Relaxed point defects in ZrTiNbN4 (Amm2)

Each is one defect in a periodic cell, named by the atoms that it adds and removes. Nearby atoms may have rearranged, and its site needn't be the most stable one. Unless it was free, the lattice is the bulk crystal's, which may come from another functional.

One N vacancy (N55Nb14Ti14Zr14), relaxed in r2SCAN:
97
Lattice="0 0 -9.9608 10.0659 0 0 0 -10.5427 4.9804" pbc="T T T"
Zr 10.06 0 -8.767
Nb 6.877 -1.504 -8.675
Nb 3.199 -1.555 -8.608
N 1.318 -4.505 -7.688
N 8.737 -4.52 -7.694
N 1.322 -1.495 -7.713
N 8.727 -1.517 -7.688
N 3.72 -3.014 -7.234
N 6.349 -3.017 -7.244
N 3.718 0 -7.242
N 6.361 0 -7.24
Ti 1.75 -3.019 -6.255
Ti 8.278 -3.014 -6.254
Ti 8.271 0 -6.253
Zr 5.036 -7.538 -6.177
Ti 1.787 -6.013 -6.248
Ti 8.295 -6.03 -6.24
Zr 5.022 -4.519 -6.183
Zr 5.026 -1.495 -6.177
Ti 1.775 0 -6.228
N 0.005 -9.053 -5.391
N 10.06 -6.024 -5.395
N 10.057 -3.016 -5.4
N 10.056 0 -5.411
N 2.459 -7.556 -5.026
N 7.59 -7.533 -5.016
N 2.467 -4.508 -5.012
N 7.59 -4.522 -5.019
N 2.456 -1.516 -5.015
N 7.59 -1.507 -5.012
N 5.02 -9.042 -4.589
N 5.026 -6.026 -4.583
N 5.025 -3.014 -4.578
N 5.025 0 -4.562
Zr 10.057 -7.54 -3.816
Zr 0 -4.524 -3.805
Zr 10.041 -1.502 -3.824
Nb 6.877 -9.039 -3.694
Nb 3.162 -6.059 -3.711
Nb 6.889 -6.019 -3.687
Nb 3.199 -3.002 -3.696
Nb 6.897 -3.02 -3.681
Nb 3.157 0 -3.689
Nb 6.879 0 -3.684
Nb 3.199 -8.988 -3.627
N 1.322 -9.048 -2.733
N 8.727 -9.026 -2.707
N 1.318 -6.038 -2.708
N 8.737 -6.023 -2.714
N 1.298 -3.004 -2.703
N 8.736 -3.018 -2.71
N 1.322 0 -2.677
N 8.737 0 -2.71
N 3.72 -7.529 -2.254
N 6.349 -7.526 -2.263
N 3.694 -4.507 -2.271
N 6.34 -4.521 -2.264
N 6.352 -1.513 -2.269
N 3.69 -1.512 -2.243
Ti 1.734 -1.614 -1.363
Ti 1.75 -7.524 -1.275
Ti 8.278 -7.528 -1.274
Ti 1.787 -4.53 -1.267
Ti 8.295 -4.513 -1.26
Ti 8.305 -1.495 -1.267
Zr 5.026 -9.048 -1.196
Zr 5.022 -6.024 -1.202
Zr 5.036 -3.005 -1.197
Zr 5.018 0 -1.195
N 10.057 -7.527 -0.42
N 10.06 -4.518 -0.415
N 0.005 -1.49 -0.411
N 2.456 -9.027 -0.035
N 7.59 -9.035 -0.032
N 2.467 -6.035 -0.032
N 7.59 -6.021 -0.039
N 2.459 -2.986 -0.045
N 7.59 -3.01 -0.035
N 7.578 0 -0.038
N 5.025 -7.528 0.403
N 5.026 -4.517 0.397
N 5.02 -1.501 0.392
Zr 10.041 -9.041 1.156
Zr 0 -6.019 1.175
Zr 10.057 -3.003 1.165
Nb 3.199 -7.541 1.284
Nb 6.897 -7.523 1.299
Nb 3.162 -4.484 1.269
Nb 6.889 -4.524 1.294
N 1.298 -7.539 2.277
N 8.736 -7.525 2.27
N 3.69 -9.031 2.737
N 6.352 -9.03 2.711
N 3.694 -6.036 2.71
N 6.34 -6.022 2.717
Ti 1.734 -8.929 3.617
Ti 8.305 -9.047 3.713
